Relaxed structures from a DFT study of Al on Ga's site in Ga2O3 (C2/m)

They can include metastable forms and reference structures, such as a clean host or a free molecule. Learned potentials proposed many of the starting structures, and made any amorphous part.

A periodic cell (AlGa67O102), relaxed in HSE06:
170
Lattice="-3.3664 -4.563 -11.2802 -1.3865 -12.168 5.6401 -10.8923 6.084 -5.6401" pbc="T T T"
Ga -13.563 1.522 -15.261
O -13.109 -4.561 -13.482
O -13.104 -1.521 -13.483
O -13.11 1.519 -13.484
Ga -10.205 -3.038 -12.939
Ga -10.204 0.006 -12.939
O -9.217 -1.516 -12.651
O -9.219 -4.56 -12.647
Ga -13.442 -6.083 -12.323
Ga -13.444 -3.04 -12.323
Ga -13.445 -0.002 -12.325
O -11.552 -6.082 -11.641
O -5.413 -4.563 -11.644
O -11.549 -3.042 -11.642
O -11.55 0.002 -11.644
O -13.604 -7.604 -10.912
O -7.466 -6.085 -10.908
O -13.603 -4.563 -10.911
O -7.464 -3.04 -10.916
O -13.602 -1.521 -10.913
Ga -11.708 -10.641 -10.229
Ga -11.711 -7.605 -10.232
Ga -5.574 -6.085 -10.235
Ga -11.708 -4.568 -10.227
Ga -5.576 -3.042 -10.233
Ga -11.709 -1.523 -10.233
Ga -11.709 1.521 -10.235
O -9.798 -7.605 -9.924
O -3.658 -6.084 -9.909
O -9.791 -4.572 -9.897
O -9.794 -1.524 -9.909
O -9.791 1.523 -9.911
Ga -8.804 -9.115 -9.599
Ga -8.804 -6.095 -9.598
Ga -8.808 -3.046 -9.62
Ga -8.808 -0.001 -9.62
O -12.045 -12.164 -9.075
O -12.038 -9.12 -9.065
O -5.908 -7.605 -9.078
O -12.038 -6.09 -9.064
O -5.914 -4.565 -9.073
O -12.043 -3.045 -9.073
O -5.911 -1.52 -9.075
O -12.043 -0.001 -9.075
O -12.051 3.039 -9.076
O -8.35 -12.155 -7.846
O -8.379 -9.065 -7.815
O -8.379 -6.146 -7.814
O -8.35 -3.055 -7.844
O -8.353 -0.005 -7.843
Ga -5.452 -13.689 -7.3
Ga -5.451 -10.644 -7.299
Ga -11.568 -9.111 -7.29
Ga -5.472 -7.605 -7.298
Ga -11.568 -6.099 -7.29
Ga -5.451 -4.566 -7.299
Ga -11.588 -3.048 -7.298
Ga -5.452 -1.522 -7.299
Ga -11.588 -0.003 -7.299
Ga -11.591 3.041 -7.301
O -4.466 -12.166 -7.007
O -10.598 -10.644 -7.007
O -4.47 -9.12 -7.007
O -10.552 -7.605 -6.988
O -4.47 -6.09 -7.007
O -10.597 -4.566 -7.005
O -4.465 -3.044 -7.009
O -10.601 -1.525 -7.008
O -10.602 1.52 -7.01
O -10.604 4.563 -7.008
Ga -8.689 -13.68 -6.688
Ga -8.687 -10.625 -6.695
Al -8.693 -7.605 -6.659
Ga -8.686 -4.585 -6.693
Ga -2.546 -3.042 -6.687
Ga -8.687 -1.53 -6.686
Ga -8.687 1.519 -6.688
O -6.8 -13.685 -6.006
O -6.805 -10.635 -6.009
O -12.93 -9.122 -6.008
O -6.843 -7.605 -6.03
O -12.93 -6.09 -6.007
O -6.804 -4.575 -6.007
O -6.798 -1.526 -6.004
O -6.798 1.521 -6.006
O -8.85 -12.159 -5.277
O -8.858 -9.074 -5.297
O -8.858 -6.137 -5.296
O -2.71 -4.563 -5.275
O -8.849 -3.051 -5.274
O -2.712 -1.522 -5.276
O -8.849 -0.002 -5.274
O -8.85 3.043 -5.275
Ga -6.965 -12.165 -4.595
Ga -6.966 -9.119 -4.603
Ga -13.102 -7.606 -4.593
Ga -6.965 -6.09 -4.602
Ga -6.964 -3.044 -4.591
Ga -6.96 0 -4.593
Ga -6.958 3.045 -4.594
O -5.048 -15.21 -4.27
O -5.05 -12.165 -4.272
O -5.049 -9.123 -4.276
O -11.193 -7.606 -4.26
O -5.048 -6.086 -4.275
O -11.178 -4.568 -4.27
O -5.048 -3.045 -4.271
O -11.183 -1.522 -4.268
O -5.044 0 -4.271
O -11.183 1.52 -4.269
Ga -4.061 -13.687 -3.981
Ga -4.061 -10.644 -3.982
Ga -10.192 -9.121 -3.986
Ga -4.058 -7.605 -3.98
Ga -10.192 -6.092 -3.985
Ga -4.058 -4.565 -3.98
Ga -10.195 -3.044 -3.979
Ga -4.059 -1.523 -3.979
Ga -10.195 -0.001 -3.979
Ga -10.196 3.042 -3.979
O -7.305 -10.64 -3.441
O -7.291 -7.605 -3.438
O -7.304 -4.57 -3.439
O -7.296 -1.521 -3.433
O -7.293 1.523 -3.435
O -3.605 -13.689 -2.206
O -3.603 -10.646 -2.207
O -9.737 -9.127 -2.208
O -3.601 -7.605 -2.205
O -9.738 -6.085 -2.207
O -3.604 -4.564 -2.203
O -9.74 -3.042 -2.202
O -3.605 -1.521 -2.202
O -3.603 1.525 -2.204
Ga -6.841 -10.646 -1.665
Ga -6.838 -7.606 -1.661
Ga -6.842 -4.565 -1.661
Ga -6.839 -1.52 -1.656
O -5.852 -12.167 -1.374
O -5.851 -9.127 -1.372
O -5.852 -6.085 -1.368
O -11.991 -4.563 -1.369
O -5.853 -3.044 -1.377
Ga -3.934 -12.168 -1.048
Ga -3.935 -9.127 -1.046
Ga -10.074 -7.606 -1.047
Ga -3.938 -6.084 -1.043
Ga -10.075 -4.565 -1.046
Ga -3.94 -3.042 -1.041
Ga -3.939 0.002 -1.044
O -2.043 -9.129 -0.364
O -8.182 -7.603 -0.363
O -2.044 -6.085 -0.364
O -8.186 -4.564 -0.363
O -2.045 -3.043 -0.366
O -4.095 -10.65 0.363
O -4.096 -7.606 0.364
O -10.235 -6.081 0.367
O -4.099 -4.563 0.372
Ga -2.203 -10.65 1.045
Ga -2.205 -7.605 1.047
Ga -2.205 -4.563 1.045
O -6.428 -9.124 1.37
O -6.424 -6.075 1.381
Ga -5.442 -10.647 1.659
Ga -5.442 -7.601 1.659
O -2.546 -12.167 2.205
O -2.539 -9.127 2.204
O -2.546 -6.083 2.206
Ga -2.086 -12.169 3.98

A periodic cell (AlGa67O102), relaxed in DD-r2SCAN (26.5% exact exchange):
170
Lattice="-3.3153 -4.5262 -11.2031 -1.3831 -12.0698 5.6015 -10.7797 6.0349 -5.6015" pbc="T T T"
Ga -13.403 1.509 -15.157
O -12.954 -4.525 -13.39
O -12.949 -1.509 -13.392
O -12.955 1.507 -13.393
Ga -10.09 -3.014 -12.851
Ga -10.089 0.006 -12.851
O -9.107 -4.524 -12.564
O -9.105 -1.504 -12.567
Ga -13.292 -6.034 -12.239
Ga -13.293 -3.016 -12.239
Ga -13.294 -0.002 -12.241
O -11.42 -6.033 -11.559
O -5.338 -4.526 -11.561
O -11.417 -3.018 -11.559
O -11.417 0.002 -11.561
O -13.458 -7.542 -10.842
O -7.378 -6.036 -10.838
O -13.457 -4.526 -10.841
O -7.376 -3.015 -10.845
O -13.456 -1.509 -10.843
Ga -11.58 -10.555 -10.16
Ga -11.583 -7.543 -10.163
Ga -5.504 -6.036 -10.166
Ga -11.581 -4.531 -10.159
Ga -5.507 -3.017 -10.164
Ga -11.582 -1.511 -10.164
Ga -11.581 1.508 -10.166
O -9.689 -7.544 -9.853
O -3.609 -6.035 -9.839
O -9.683 -4.535 -9.828
O -9.686 -1.511 -9.839
O -9.683 1.511 -9.841
Ga -8.703 -3.021 -9.554
Ga -8.702 0 -9.554
Ga -8.699 -9.042 -9.534
Ga -8.699 -6.046 -9.533
O -11.922 -12.066 -9.013
O -11.916 -9.046 -9.003
O -5.844 -7.544 -9.016
O -11.916 -6.04 -9.003
O -5.85 -4.528 -9.011
O -11.921 -3.02 -9.011
O -5.847 -1.508 -9.013
O -11.921 -0.001 -9.013
O -11.929 3.015 -9.014
O -8.249 -12.057 -7.792
O -8.276 -8.994 -7.763
O -8.275 -6.093 -7.762
O -8.249 -3.03 -7.791
O -8.251 -0.005 -7.79
Ga -5.392 -13.578 -7.251
Ga -5.392 -1.509 -7.25
Ga -11.473 3.016 -7.252
Ga -5.391 -10.559 -7.25
Ga -11.451 -9.038 -7.242
Ga -5.411 -7.544 -7.249
Ga -11.451 -6.049 -7.241
Ga -5.391 -4.528 -7.249
Ga -11.47 -3.023 -7.249
Ga -11.471 -0.003 -7.249
O -4.409 -12.068 -6.963
O -10.483 -10.558 -6.962
O -4.412 -9.047 -6.962
O -4.413 -6.041 -6.962
O -10.483 -4.529 -6.96
O -4.408 -3.019 -6.964
O -10.486 -1.513 -6.963
O -10.487 1.508 -6.965
O -10.489 4.526 -6.963
O -10.439 -7.544 -6.945
Ga -8.593 -13.57 -6.642
Ga -8.591 -10.541 -6.648
Al -8.595 -7.544 -6.616
Ga -8.59 -4.547 -6.646
Ga -2.508 -3.018 -6.641
Ga -8.591 -1.517 -6.64
Ga -8.592 1.507 -6.641
O -6.722 -13.575 -5.961
O -6.726 -10.55 -5.964
O -12.795 -9.048 -5.963
O -6.763 -7.544 -5.984
O -12.795 -6.041 -5.963
O -6.726 -4.537 -5.962
O -6.72 -1.513 -5.959
O -6.72 1.508 -5.961
O -8.766 -9.004 -5.263
O -8.766 -6.084 -5.262
O -8.759 -12.061 -5.245
O -2.677 -4.527 -5.243
O -8.759 -3.026 -5.242
O -2.679 -1.51 -5.244
O -8.758 -0.002 -5.242
O -8.759 3.019 -5.243
Ga -6.892 -12.067 -4.564
Ga -6.893 -9.046 -4.571
Ga -12.97 -7.545 -4.562
Ga -6.892 -6.04 -4.57
Ga -6.89 -3.02 -4.561
Ga -6.887 0 -4.562
Ga -6.885 3.02 -4.563
O -4.994 -15.087 -4.238
O -4.996 -12.067 -4.24
O -4.996 -9.049 -4.244
O -11.08 -7.545 -4.229
O -4.994 -6.037 -4.243
O -11.067 -4.531 -4.239
O -4.994 -3.02 -4.239
O -11.072 -1.51 -4.236
O -4.991 0 -4.239
O -11.072 1.508 -4.238
Ga -4.011 -13.576 -3.954
Ga -4.01 -10.558 -3.954
Ga -10.083 -9.048 -3.958
Ga -4.007 -7.543 -3.952
Ga -10.083 -6.042 -3.958
Ga -4.007 -4.528 -3.952
Ga -10.086 -3.02 -3.952
Ga -4.008 -1.511 -3.952
Ga -10.086 -0.001 -3.952
Ga -10.088 3.018 -3.952
O -7.237 -10.554 -3.417
O -7.224 -7.543 -3.413
O -7.236 -4.533 -3.415
O -7.228 -1.509 -3.41
O -7.226 1.511 -3.412
O -3.558 -13.578 -2.192
O -3.556 -10.56 -2.192
O -9.632 -9.053 -2.193
O -3.555 -7.543 -2.19
O -9.633 -6.036 -2.192
O -3.557 -4.528 -2.188
O -9.636 -3.017 -2.188
O -3.558 -1.509 -2.188
O -3.555 1.512 -2.19
Ga -6.778 -10.56 -1.654
Ga -6.778 -4.528 -1.651
Ga -6.774 -7.545 -1.65
Ga -6.775 -1.508 -1.646
O -5.792 -12.068 -1.367
O -5.79 -9.054 -1.365
O -5.791 -6.035 -1.362
O -11.872 -4.526 -1.363
O -5.792 -3.019 -1.37
Ga -3.892 -12.07 -1.041
Ga -3.894 -9.053 -1.039
Ga -9.974 -7.544 -1.039
Ga -3.896 -6.035 -1.035
Ga -9.976 -4.528 -1.038
Ga -3.899 -3.018 -1.034
Ga -3.897 0.002 -1.036
O -2.02 -9.055 -0.358
O -8.101 -7.542 -0.357
O -2.021 -6.036 -0.358
O -8.105 -4.527 -0.357
O -2.022 -3.018 -0.36
O -4.059 -10.564 0.357
O -4.06 -7.545 0.357
O -10.141 -6.032 0.36
O -4.062 -4.526 0.365
Ga -2.185 -10.564 1.037
Ga -2.187 -7.544 1.039
Ga -2.187 -4.526 1.037
O -6.371 -9.05 1.363
O -6.367 -6.026 1.374
Ga -5.387 -10.561 1.648
Ga -5.388 -7.54 1.648
O -2.533 -12.069 2.19
O -2.527 -9.054 2.189
O -2.533 -6.034 2.191
Ga -2.077 -12.07 3.952

A periodic cell (AlGa67O102), relaxed in r2SCAN:
170
Lattice="-3.3555 -4.5596 -11.2827 -1.3864 -12.1589 5.6413 -10.8701 6.0794 -5.6413" pbc="T T T"
Ga -13.526 1.521 -15.262
O -13.062 -4.558 -13.485
O -13.057 -1.52 -13.486
O -13.063 1.518 -13.487
Ga -10.185 -3.036 -12.945
Ga -10.184 0.006 -12.945
O -9.194 -4.557 -12.655
O -9.191 -1.515 -12.659
Ga -13.411 -6.079 -12.326
Ga -13.412 -3.038 -12.327
Ga -13.413 -0.001 -12.329
O -11.522 -6.077 -11.638
O -5.394 -4.559 -11.641
O -11.519 -3.04 -11.638
O -11.52 0.002 -11.641
O -13.577 -7.598 -10.921
O -7.45 -6.08 -10.917
O -13.575 -4.56 -10.92
O -7.448 -3.037 -10.925
O -13.575 -1.52 -10.922
Ga -11.682 -10.633 -10.231
Ga -11.685 -7.599 -10.234
Ga -5.56 -6.08 -10.237
Ga -11.683 -4.564 -10.229
Ga -5.562 -3.04 -10.235
Ga -11.684 -1.522 -10.235
Ga -11.683 1.52 -10.237
O -9.776 -7.599 -9.922
O -3.649 -6.079 -9.907
O -9.77 -4.568 -9.895
O -9.773 -1.522 -9.906
O -9.77 1.523 -9.909
Ga -8.778 -9.108 -9.599
Ga -8.778 -6.09 -9.598
Ga -8.782 -3.044 -9.619
Ga -8.782 0 -9.62
O -12.035 -12.155 -9.077
O -12.029 -9.113 -9.067
O -5.91 -7.6 -9.08
O -12.028 -6.085 -9.067
O -5.917 -4.562 -9.075
O -12.034 -3.043 -9.076
O -5.913 -1.519 -9.078
O -12.033 -0.001 -9.077
O -12.041 3.037 -9.078
O -8.313 -12.146 -7.848
O -8.345 -9.058 -7.817
O -8.345 -6.141 -7.816
O -8.314 -3.053 -7.846
O -8.316 -0.005 -7.845
Ga -5.443 -13.678 -7.304
Ga -5.442 -10.636 -7.304
Ga -11.548 -9.104 -7.295
Ga -5.462 -7.6 -7.302
Ga -11.548 -6.094 -7.295
Ga -5.441 -4.562 -7.303
Ga -11.568 -3.045 -7.302
Ga -5.443 -1.521 -7.304
Ga -11.569 -0.003 -7.303
Ga -11.571 3.039 -7.305
O -4.452 -12.157 -7.014
O -10.574 -10.636 -7.013
O -4.455 -9.113 -7.013
O -10.527 -7.599 -6.995
O -4.456 -6.086 -7.013
O -10.573 -4.563 -7.012
O -4.451 -3.041 -7.016
O -10.576 -1.524 -7.015
O -10.577 1.519 -7.016
O -10.579 4.559 -7.015
Ga -8.668 -13.671 -6.691
Ga -8.666 -10.618 -6.697
Al -8.671 -7.599 -6.663
Ga -8.665 -4.581 -6.696
Ga -2.537 -3.04 -6.69
Ga -8.667 -1.529 -6.688
Ga -8.667 1.518 -6.69
O -6.781 -13.675 -6.001
O -6.786 -10.628 -6.004
O -12.9 -9.115 -6.003
O -6.825 -7.599 -6.026
O -12.9 -6.085 -6.003
O -6.785 -4.571 -6.003
O -6.779 -1.524 -5.999
O -6.779 1.519 -6.001
O -8.834 -12.15 -5.285
O -8.842 -9.067 -5.304
O -8.841 -6.132 -5.303
O -2.705 -4.56 -5.282
O -8.834 -3.049 -5.282
O -2.707 -1.521 -5.283
O -8.833 -0.002 -5.282
O -8.834 3.041 -5.283
Ga -6.951 -12.156 -4.596
Ga -6.951 -9.113 -4.603
Ga -13.076 -7.6 -4.593
Ga -6.95 -6.085 -4.602
Ga -6.949 -3.042 -4.592
Ga -6.945 0 -4.594
Ga -6.944 3.042 -4.595
O -5.038 -15.198 -4.266
O -5.041 -12.156 -4.268
O -5.04 -9.116 -4.272
O -11.171 -7.6 -4.256
O -5.038 -6.081 -4.271
O -11.157 -4.565 -4.267
O -5.038 -3.043 -4.267
O -11.162 -1.521 -4.264
O -5.034 -0.001 -4.267
O -11.162 1.519 -4.265
Ga -4.047 -13.677 -3.98
Ga -4.046 -10.636 -3.98
Ga -10.165 -9.114 -3.984
Ga -4.043 -7.599 -3.978
Ga -10.165 -6.086 -3.984
Ga -4.043 -4.562 -3.978
Ga -10.169 -3.042 -3.977
Ga -4.044 -1.522 -3.978
Ga -10.169 -0.001 -3.977
Ga -10.17 3.04 -3.977
O -7.307 -10.632 -3.442
O -7.292 -7.599 -3.438
O -7.306 -4.567 -3.44
O -7.298 -1.52 -3.434
O -7.295 1.522 -3.436
O -3.58 -13.679 -2.207
O -3.577 -10.638 -2.208
O -9.7 -9.12 -2.208
O -3.576 -7.599 -2.205
O -9.701 -6.081 -2.207
O -3.578 -4.561 -2.203
O -9.704 -3.039 -2.203
O -3.579 -1.52 -2.203
O -3.576 1.523 -2.205
Ga -6.832 -10.638 -1.668
Ga -6.829 -7.6 -1.664
Ga -6.833 -4.562 -1.665
Ga -6.83 -1.519 -1.66
O -5.838 -12.158 -1.379
O -5.837 -9.121 -1.377
O -5.838 -6.08 -1.374
O -11.965 -4.559 -1.374
O -5.839 -3.042 -1.383
Ga -3.924 -12.159 -1.049
Ga -3.926 -9.12 -1.047
Ga -10.053 -7.6 -1.047
Ga -3.928 -6.079 -1.044
Ga -10.054 -4.561 -1.047
Ga -3.93 -3.04 -1.042
Ga -3.928 0.002 -1.045
O -2.035 -9.122 -0.358
O -8.163 -7.598 -0.357
O -2.036 -6.081 -0.358
O -8.167 -4.561 -0.357
O -2.038 -3.041 -0.36
O -4.09 -10.642 0.357
O -4.091 -7.601 0.357
O -10.219 -6.077 0.361
O -4.093 -4.56 0.365
Ga -2.199 -10.642 1.045
Ga -2.202 -7.599 1.047
Ga -2.202 -4.559 1.046
O -6.418 -9.117 1.375
O -6.414 -6.07 1.386
Ga -5.427 -10.639 1.662
Ga -5.428 -7.596 1.662
O -2.558 -12.158 2.205
O -2.552 -9.12 2.204
O -2.559 -6.078 2.207
Ga -2.088 -12.159 3.978
